Relaxed structures from a DFT study of P on Mo's site at the 1/2⟨111⟩ 71° mixed dislocation in Mo (Im-3m)

They can include metastable forms and reference structures, such as a clean host or a free molecule. Learned potentials proposed many of the starting structures, and made any amorphous part.

The defect in the dipole's cell (Mo608P), relaxed in PBEsol with the first 411 atoms held:
609
Lattice="37.2058 0 -0.4518 1.2365 31.0146 0.4354 0 0 8.1315" pbc="T T T"
Mo 25.064 1.937 -0.149
Mo 32.927 1.933 -0.083
Mo 28.993 4.07 -0.117
Mo 36.82 4.25 -0.085
Mo 21.181 4.267 -0.144
Mo 25.13 6.333 -0.12
Mo 32.86 6.316 -0.112
Mo 17.371 6.608 -0.111
Mo 28.992 8.49 -0.117
Mo 36.648 8.634 -0.127
Mo 21.357 8.67 -0.1
Mo 13.905 9.036 0.001
Mo 17.725 11.089 -0.047
Mo 14.124 13.567 0.037
Mo 17.855 15.637 0.018
Mo 10.41 11.468 0.111
Mo 10.399 15.875 0.106
Mo 6.924 9.01 0.228
Mo 6.688 13.537 0.182
Mo 22.271 30.952 0.219
Mo 3.434 6.584 0.337
Mo 3.089 11.046 0.273
Mo 30.23 30.675 0.32
Mo 3.693 2.279 0.429
Mo 7.634 4.643 0.438
Mo 38.205 30.953 0.424
Mo 7.77 0.3 0.521
Mo 15.705 0.194 0.643
Mo 11.747 2.535 0.604
Mo 19.779 2.158 0.719
Mo 15.888 4.507 0.737
Mo 11.963 6.821 0.708
Mo 27.685 1.873 0.775
Mo 35.569 2.031 0.842
Mo 31.592 4.093 0.797
Mo 23.794 4.17 0.767
Mo 27.705 6.286 0.785
Mo 35.445 6.386 0.794
Mo 19.969 6.503 0.786
Mo 31.546 8.502 0.784
Mo 23.896 8.584 0.795
Mo 16.336 8.886 0.841
Mo 20.198 10.967 0.831
Mo 16.582 13.432 0.902
Mo 5.072 28.987 0.946
Mo 9.275 9.206 1.041
Mo 12.848 11.391 0.952
Mo 9.16 13.642 1.036
Mo 12.898 15.846 0.98
Mo 16.654 17.957 0.961
Mo 9.136 18.08 1.014
Mo 5.331 20.204 1.024
Mo 12.914 20.298 0.997
Mo 16.745 22.435 0.993
Mo 9.094 22.517 1.004
Mo 5.196 24.632 0.994
Mo 12.935 24.733 1.003
Mo 16.847 26.849 1.021
Mo 9.049 26.926 0.991
Mo 12.955 29.146 1.013
Mo 5.542 11.198 1.137
Mo 5.418 15.718 1.07
Mo 20.862 28.861 1.069
Mo 24.936 30.825 1.146
Mo 6.079 6.699 1.244
Mo 1.978 8.735 1.219
Mo 2.253 4.361 1.279
Mo 32.871 30.719 1.268
Mo 2.436 0.066 1.365
Mo 6.379 2.417 1.367
Mo 36.948 28.74 1.36
Mo 10.411 0.344 1.469
Mo 10.405 4.759 1.465
Mo 18.37 0.067 1.57
Mo 22.428 2.039 1.639
Mo 14.434 2.425 1.569
Mo 30.302 1.872 1.702
Mo 26.396 4.1 1.68
Mo 34.199 4.157 1.712
Mo 18.549 4.379 1.656
Mo 30.28 6.28 1.691
Mo 22.553 6.41 1.687
Mo 14.726 6.717 1.691
Mo 26.442 8.519 1.693
Mo 34.1 8.553 1.686
Mo 18.83 8.77 1.719
Mo 22.694 10.862 1.719
Mo 15.277 11.234 1.798
Mo 19.039 13.299 1.776
Mo 19.135 17.845 1.843
Mo 11.562 9.219 1.891
Mo 11.65 13.653 1.893
Mo 7.902 15.827 1.942
Mo 15.384 15.757 1.855
Mo 11.649 18.09 1.903
Mo 15.437 20.244 1.889
Mo 7.852 20.278 1.916
Mo 19.283 22.349 1.888
Mo 3.993 22.384 1.915
Mo 11.648 22.529 1.905
Mo 7.78 24.703 1.9
Mo 15.511 24.686 1.909
Mo 3.821 26.769 1.873
Mo 19.46 26.752 1.932
Mo 11.648 26.949 1.905
Mo 7.714 29.086 1.871
Mo 15.577 29.082 1.937
Mo 7.973 11.368 1.982
Mo 4.231 13.387 2.03
Mo 4.138 17.908 1.959
Mo 23.527 28.731 1.992
Mo 0.83 6.478 2.149
Mo 4.482 8.855 2.097
Mo 0.609 10.919 2.105
Mo 27.591 30.718 2.084
Mo 1.02 2.149 2.216
Mo 4.919 4.491 2.198
Mo 8.834 6.815 2.218
Mo 35.532 30.827 2.206
Mo 5.109 0.192 2.293
Mo 9.07 2.532 2.331
Mo 13.05 0.301 2.416
Mo 17.114 2.289 2.507
Mo 13.177 4.653 2.495
Mo 25.064 1.937 2.562
Mo 32.927 1.933 2.628
Mo 28.993 4.07 2.593
Mo 36.82 4.25 2.625
Mo 21.181 4.267 2.567
Mo 25.13 6.333 2.59
Mo 32.86 6.316 2.599
Mo 17.371 6.608 2.6
Mo 28.992 8.49 2.594
Mo 36.648 8.634 2.584
Mo 21.357 8.67 2.61
Mo 13.905 9.036 2.712
Mo 17.725 11.089 2.663
Mo 14.124 13.567 2.748
Mo 17.855 15.637 2.729
Mo 2.414 28.87 2.735
Mo 10.41 11.467 2.822
Mo 10.399 15.875 2.816
Mo 6.629 18.014 2.839
Mo 14.158 18.044 2.789
Mo 17.947 20.157 2.78
Mo 10.383 20.311 2.812
Mo 6.541 22.465 2.813
Mo 14.199 22.5 2.805
Mo 18.088 24.609 2.811
Mo 10.36 24.739 2.807
Mo 6.441 26.862 2.786
Mo 14.244 26.919 2.819
Mo 10.339 29.147 2.796
Mo 6.924 9.01 2.939
Mo 6.688 13.537 2.893
Mo 18.212 28.98 2.86
Mo 22.271 30.952 2.93
Mo 3.434 6.584 3.047
Mo 3.089 11.046 2.983
Mo 30.23 30.675 3.031
Mo 3.693 2.279 3.139
Mo 7.634 4.643 3.148
Mo 38.205 30.953 3.135
Mo 7.77 0.3 3.232
Mo 11.747 2.535 3.315
Mo 15.705 0.194 3.353
Mo 19.779 2.158 3.43
Mo 15.888 4.507 3.448
Mo 11.963 6.821 3.419
Mo 27.685 1.873 3.485
Mo 31.592 4.093 3.508
Mo 23.794 4.17 3.477
Mo 27.705 6.286 3.495
Mo 35.445 6.386 3.505
Mo 19.969 6.503 3.497
Mo 31.546 8.502 3.495
Mo 23.896 8.584 3.505
Mo 20.198 10.967 3.542
Mo 35.569 2.031 3.553
Mo 16.336 8.886 3.552
Mo 16.582 13.432 3.612
Mo 12.848 11.391 3.662
Mo 9.16 13.642 3.746
Mo 12.898 15.846 3.691
Mo 16.654 17.957 3.672
Mo 9.136 18.08 3.725
Mo 5.331 20.204 3.735
Mo 12.914 20.298 3.707
Mo 16.745 22.435 3.704
Mo 9.094 22.517 3.714
Mo 5.196 24.632 3.704
Mo 12.935 24.733 3.714
Mo 16.847 26.849 3.732
Mo 9.049 26.926 3.701
Mo 5.072 28.987 3.657
Mo 12.955 29.146 3.724
Mo 9.274 9.205 3.752
Mo 5.542 11.198 3.848
Mo 5.418 15.718 3.78
Mo 20.862 28.861 3.78
Mo 1.978 8.735 3.929
Mo 24.936 30.825 3.857
Mo 2.253 4.361 3.99
Mo 6.079 6.699 3.954
Mo 32.871 30.719 3.978
Mo 2.436 0.066 4.075
Mo 6.379 2.417 4.078
Mo 36.948 28.74 4.071
Mo 10.411 0.344 4.179
Mo 10.405 4.759 4.176
Mo 18.37 0.067 4.28
Mo 22.428 2.039 4.349
Mo 14.434 2.425 4.279
Mo 30.302 1.872 4.413
Mo 26.396 4.1 4.39
Mo 34.199 4.157 4.423
Mo 18.549 4.379 4.367
Mo 30.28 6.28 4.402
Mo 22.553 6.41 4.398
Mo 14.726 6.717 4.402
Mo 26.442 8.519 4.404
Mo 34.1 8.553 4.396
Mo 18.83 8.77 4.429
Mo 22.694 10.862 4.429
Mo 15.277 11.234 4.509
Mo 19.039 13.299 4.487
Mo 11.562 9.219 4.602
Mo 11.65 13.653 4.603
Mo 15.384 15.757 4.565
Mo 19.135 17.845 4.553
Mo 11.649 18.09 4.613
Mo 15.437 20.244 4.6
Mo 7.852 20.278 4.627
Mo 19.283 22.349 4.599
Mo 3.993 22.384 4.626
Mo 11.648 22.529 4.616
Mo 7.78 24.703 4.61
Mo 15.511 24.686 4.619
Mo 3.821 26.769 4.584
Mo 19.46 26.752 4.642
Mo 11.648 26.949 4.616
Mo 7.714 29.086 4.581
Mo 15.577 29.082 4.647
Mo 7.973 11.368 4.693
Mo 4.231 13.387 4.741
Mo 7.902 15.827 4.653
Mo 4.138 17.908 4.669
Mo 23.527 28.731 4.703
Mo 4.482 8.855 4.808
Mo 0.609 10.919 4.816
Mo 27.591 30.718 4.794
Mo 1.02 2.149 4.926
Mo 4.919 4.491 4.909
Mo 0.83 6.478 4.86
Mo 8.834 6.815 4.928
Mo 35.532 30.827 4.917
Mo 5.109 0.192 5.004
Mo 9.07 2.532 5.041
Mo 13.05 0.301 5.126
Mo 17.114 2.289 5.218
Mo 13.177 4.653 5.205
Mo 25.064 1.937 5.272
Mo 32.927 1.933 5.338
Mo 28.993 4.07 5.304
Mo 36.82 4.25 5.336
Mo 21.181 4.267 5.277
Mo 25.13 6.333 5.301
Mo 32.86 6.316 5.309
Mo 17.371 6.608 5.31
Mo 28.992 8.49 5.304
Mo 36.648 8.634 5.294
Mo 21.357 8.67 5.321
Mo 13.905 9.036 5.422
Mo 17.725 11.089 5.374
Mo 17.855 15.637 5.439
Mo 2.414 28.87 5.445
Mo 10.41 11.467 5.532
Mo 14.124 13.567 5.459
Mo 10.399 15.875 5.527
Mo 14.158 18.044 5.5
Mo 17.947 20.157 5.49
Mo 10.383 20.311 5.522
Mo 6.541 22.465 5.524
Mo 14.199 22.5 5.516
Mo 18.088 24.609 5.522
Mo 10.36 24.739 5.518
Mo 6.441 26.862 5.497
Mo 14.244 26.919 5.529
Mo 10.339 29.147 5.507
Mo 6.924 9.01 5.649
Mo 6.688 13.537 5.603
Mo 6.629 18.014 5.55
Mo 18.212 28.98 5.57
Mo 22.271 30.952 5.64
Mo 3.089 11.046 5.694
Mo 30.23 30.675 5.741
Mo 3.693 2.279 5.85
Mo 3.434 6.584 5.758
Mo 38.205 30.953 5.845
Mo 7.77 0.3 5.942
Mo 7.634 4.642 5.859
Mo 11.747 2.535 6.025
Mo 15.705 0.194 6.064
Mo 19.779 2.158 6.14
Mo 11.963 6.821 6.129
Mo 27.685 1.873 6.196
Mo 31.592 4.093 6.218
Mo 23.794 4.17 6.188
Mo 15.888 4.507 6.158
Mo 27.705 6.286 6.206
Mo 35.445 6.386 6.215
Mo 19.969 6.503 6.207
Mo 31.546 8.502 6.205
Mo 23.896 8.584 6.216
Mo 35.569 2.031 6.263
Mo 16.336 8.886 6.262
Mo 20.198 10.967 6.252
Mo 16.582 13.432 6.323
Mo 12.848 11.39 6.373
Mo 12.898 15.846 6.401
Mo 16.654 17.957 6.382
Mo 9.136 18.08 6.435
Mo 5.331 20.204 6.445
Mo 12.914 20.298 6.418
Mo 16.745 22.435 6.415
Mo 9.094 22.517 6.425
Mo 5.196 24.632 6.415
Mo 12.935 24.733 6.424
Mo 16.847 26.849 6.442
Mo 9.049 26.926 6.412
Mo 5.072 28.987 6.367
Mo 12.955 29.146 6.434
Mo 9.274 9.206 6.463
Mo 9.16 13.642 6.457
Mo 5.418 15.718 6.491
Mo 20.862 28.861 6.49
Mo 1.978 8.735 6.64
Mo 5.542 11.198 6.558
Mo 24.936 30.826 6.567
Mo 2.253 4.361 6.7
Mo 6.079 6.699 6.665
Mo 32.871 30.719 6.689
Mo 2.436 0.066 6.786
Mo 6.379 2.417 6.789
Mo 36.948 28.74 6.781
Mo 10.411 0.344 6.89
Mo 10.405 4.758 6.887
Mo 18.37 0.067 6.991
Mo 14.434 2.425 6.99
Mo 30.302 1.872 7.124
Mo 22.428 2.039 7.06
Mo 26.396 4.1 7.101
Mo 34.199 4.157 7.134
Mo 18.549 4.379 7.078
Mo 30.28 6.28 7.113
Mo 22.553 6.41 7.109
Mo 14.726 6.717 7.113
Mo 26.442 8.519 7.115
Mo 34.1 8.553 7.107
Mo 18.83 8.77 7.14
Mo 22.694 10.862 7.14
Mo 15.277 11.234 7.22
Mo 19.039 13.299 7.198
Mo 11.562 9.219 7.313
Mo 11.65 13.653 7.314
Mo 15.384 15.757 7.276
Mo 19.135 17.845 7.264
Mo 11.649 18.09 7.324
Mo 15.437 20.244 7.311
Mo 7.852 20.278 7.338
Mo 19.283 22.349 7.31
Mo 3.993 22.384 7.337
Mo 11.648 22.529 7.327
Mo 7.78 24.703 7.321
Mo 15.511 24.686 7.33
Mo 3.821 26.769 7.295
Mo 11.648 26.949 7.327
Mo 7.714 29.086 7.292
Mo 7.973 11.368 7.404
Mo 7.902 15.827 7.364
Mo 4.138 17.908 7.38
Mo 19.46 26.752 7.353
Mo 23.527 28.731 7.413
Mo 15.577 29.082 7.358
Mo 4.482 8.855 7.519
Mo 0.609 10.919 7.527
Mo 4.231 13.387 7.452
Mo 27.591 30.718 7.504
Mo 1.02 2.149 7.637
Mo 4.919 4.491 7.62
Mo 0.83 6.478 7.571
Mo 8.834 6.815 7.639
Mo 35.532 30.827 7.627
Mo 5.109 0.192 7.715
Mo 13.05 0.301 7.837
Mo 9.07 2.532 7.752
Mo 17.114 2.289 7.929
Mo 13.177 4.653 7.916
Mo 14.158 18.044 8.211
Mo 17.947 20.157 8.201
Mo 10.383 20.311 8.233
Mo 6.541 22.465 8.235
Mo 14.199 22.5 8.227
Mo 18.088 24.609 8.233
Mo 10.36 24.739 8.229
Mo 6.441 26.862 8.208
Mo 14.244 26.919 8.24
Mo 2.414 28.87 8.156
Mo 10.339 29.147 8.218
Mo 6.629 18.014 8.261
Mo 18.212 28.98 8.281
Mo 36.501 13.113 -0.171
Mo 32.735 15.196 -0.157
Mo 32.789 10.742 -0.128
Mo 25.204 10.775 -0.1
Mo 28.992 12.932 -0.113
Mo 21.508 13.176 -0.054
Mo 25.262 15.267 -0.064
Mo 21.607 17.723 0.012
Mo 25.381 19.787 -0.013
Mo 21.816 22.247 0.07
Mo 25.916 24.301 0.096
Mo 22.094 26.639 0.132
Mo 2.948 15.583 0.2
Mo 26.207 28.594 0.219
Mo 30.237 26.25 0.323
Mo 34.259 28.6 0.422
Mo 34.561 24.316 0.545
Mo 35.218 15.305 0.717
Mo 35.085 19.819 0.652
Mo 27.727 10.722 0.792
Mo 35.309 10.816 0.763
Mo 31.504 12.941 0.773
Mo 23.989 13.065 0.828
Mo 27.747 15.181 0.809
Mo 31.476 17.378 0.755
Mo 27.809 19.624 0.839
Mo 31.346 21.826 0.752
Mo 20.322 15.511 0.895
Mo 24.067 17.589 0.887
Mo 24.313 22.132 0.948
Mo 20.447 20.052 0.957
Mo 1.453 22.281 1.022
Mo 20.673 24.514 1.002
Mo 1.182 26.656 0.961
Mo 1.661 17.778 1.082
Mo 28.673 24.176 1.067
Mo 24.755 26.511 1.05
Mo 1.77 13.244 1.158
Mo 28.895 28.48 1.184
Mo 33.004 26.372 1.352
Mo 37.544 19.973 1.518
Mo 37.203 24.432 1.453
Mo 37.687 15.441 1.588
Mo 33.946 17.488 1.605
Mo 33.702 22.004 1.557
Mo 30.257 10.709 1.688
Mo 26.482 12.975 1.714
Mo 34.009 13.01 1.658
Mo 30.238 15.145 1.684
Mo 30.231 19.545 1.669
Mo 22.789 15.385 1.771
Mo 26.526 17.453 1.753
Mo 22.928 19.931 1.834
Mo 26.748 21.989 1.787
Mo 23.273 24.409 1.899
Mo 27.465 26.365 2.002
Mo 31.569 28.484 2.169
Mo 31.822 24.188 2.279
Mo 35.722 26.527 2.301
Mo 36.149 22.16 2.402
Mo 36.503 13.112 2.538
Mo 32.731 15.204 2.55
Mo 36.401 17.637 2.468
Mo 32.658 19.656 2.507
Mo 32.788 10.74 2.581
Mo 25.205 10.778 2.61
Mo 28.991 12.936 2.595
Mo 25.265 15.268 2.645
Mo 28.994 17.368 2.605
Mo 29.086 21.793 2.604
Mo 21.507 13.175 2.656
Mo 21.605 17.722 2.722
Mo 25.387 19.787 2.697
Mo 2.82 20.099 2.846
Mo 21.814 22.248 2.78
Mo 25.92 24.298 2.806
Mo 2.603 24.539 2.802
Mo 22.093 26.639 2.843
Mo 2.948 15.582 2.91
Mo 26.209 28.591 2.929
Mo 30.235 26.244 3.032
Mo 34.26 28.599 3.133
Mo 34.555 24.317 3.257
Mo 35.214 15.306 3.429
Mo 35.077 19.821 3.367
Mo 27.727 10.72 3.504
Mo 35.308 10.817 3.475
Mo 31.506 12.946 3.486
Mo 23.987 13.064 3.54
Mo 27.75 15.185 3.526
Mo 31.477 17.379 3.466
Mo 31.364 21.806 3.462
Mo 20.323 15.511 3.606
Mo 24.069 17.594 3.599
Mo 27.804 19.634 3.559
Mo 20.449 20.052 3.668
Mo 24.316 22.129 3.659
Mo 1.454 22.282 3.734
Mo 20.674 24.513 3.713
Mo 1.181 26.656 3.672
Mo 1.662 17.778 3.794
Mo 28.656 24.181 3.791
Mo 24.753 26.511 3.761
Mo 1.769 13.244 3.869
Mo 28.896 28.48 3.894
Mo 33.005 26.375 4.062
Mo 37.541 19.973 4.229
Mo 37.204 24.433 4.163
Mo 37.688 15.44 4.298
Mo 33.944 17.482 4.316
Mo 33.709 22.014 4.272
Mo 30.258 10.709 4.397
Mo 26.485 12.98 4.422
Mo 34.012 13.004 4.367
Mo 30.244 15.146 4.393
Mo 30.232 19.546 4.398
Mo 22.79 15.386 4.481
Mo 26.524 17.459 4.464
Mo 22.925 19.931 4.545
Mo 26.754 21.98 4.503
Mo 23.273 24.408 4.61
Mo 27.467 26.361 4.713
Mo 31.57 28.483 4.878
Mo 31.806 24.185 5.002
Mo 35.72 26.527 5.012
Mo 36.152 22.163 5.113
Mo 36.5 13.113 5.25
Mo 36.403 17.633 5.18
Mo 32.653 19.645 5.227
Mo 32.788 10.742 5.293
Mo 25.205 10.778 5.321
Mo 28.992 12.931 5.308
Mo 32.734 15.201 5.266
Mo 28.995 17.367 5.316
Mo 29.104 21.811 5.315
Mo 21.506 13.176 5.367
Mo 25.26 15.267 5.357
Mo 21.606 17.722 5.434
Mo 25.379 19.786 5.413
Mo 21.815 22.247 5.492
Mo 25.915 24.298 5.518
Mo 2.604 24.54 5.513
Mo 2.949 15.582 5.621
Mo 2.822 20.1 5.558
Mo 22.092 26.639 5.553
Mo 26.209 28.592 5.641
Mo 30.233 26.25 5.743
Mo 34.262 28.601 5.843
Mo 34.559 24.319 5.967
Mo 35.216 15.305 6.138
Mo 35.082 19.82 6.077
Mo 27.726 10.722 6.213
Mo 35.31 10.814 6.185
Mo 31.504 12.942 6.194
Mo 23.988 13.065 6.249
Mo 27.745 15.176 6.232
Mo 31.464 17.387 6.178
Mo 31.362 21.768 6.178
Mo 20.323 15.511 6.315
Mo 24.07 17.592 6.308
Mo 27.845 19.615 6.27
Mo 20.445 20.052 6.378
Mo 24.318 22.129 6.368
Mo 1.452 22.282 6.444
Mo 20.674 24.513 6.423
Mo 1.181 26.656 6.382
Mo 1.66 17.778 6.503
Mo 28.677 24.188 6.507
Mo 24.754 26.511 6.471
Mo 1.769 13.244 6.579
Mo 28.895 28.48 6.605
Mo 33.002 26.37 6.772
Mo 37.542 19.972 6.939
Mo 37.205 24.432 6.874
Mo 37.687 15.44 7.009
Mo 33.942 17.487 7.027
Mo 33.702 22.004 6.982
Mo 30.257 10.709 7.108
Mo 26.485 12.981 7.133
Mo 34.009 13.011 7.078
Mo 30.241 15.147 7.104
P 30.231 19.537 7.1
Mo 22.79 15.385 7.192
Mo 26.529 17.457 7.174
Mo 26.755 21.98 7.21
Mo 22.926 19.93 7.255
Mo 23.272 24.408 7.32
Mo 27.469 26.359 7.424
Mo 31.57 28.483 7.589
Mo 31.806 24.197 7.694
Mo 35.72 26.527 7.723
Mo 36.148 22.159 7.825
Mo 36.4 17.636 7.891
Mo 32.617 19.637 7.927
Mo 29.007 17.375 8.026
Mo 29.089 21.752 8.019
Mo 2.603 24.539 8.224
Mo 2.825 20.099 8.268
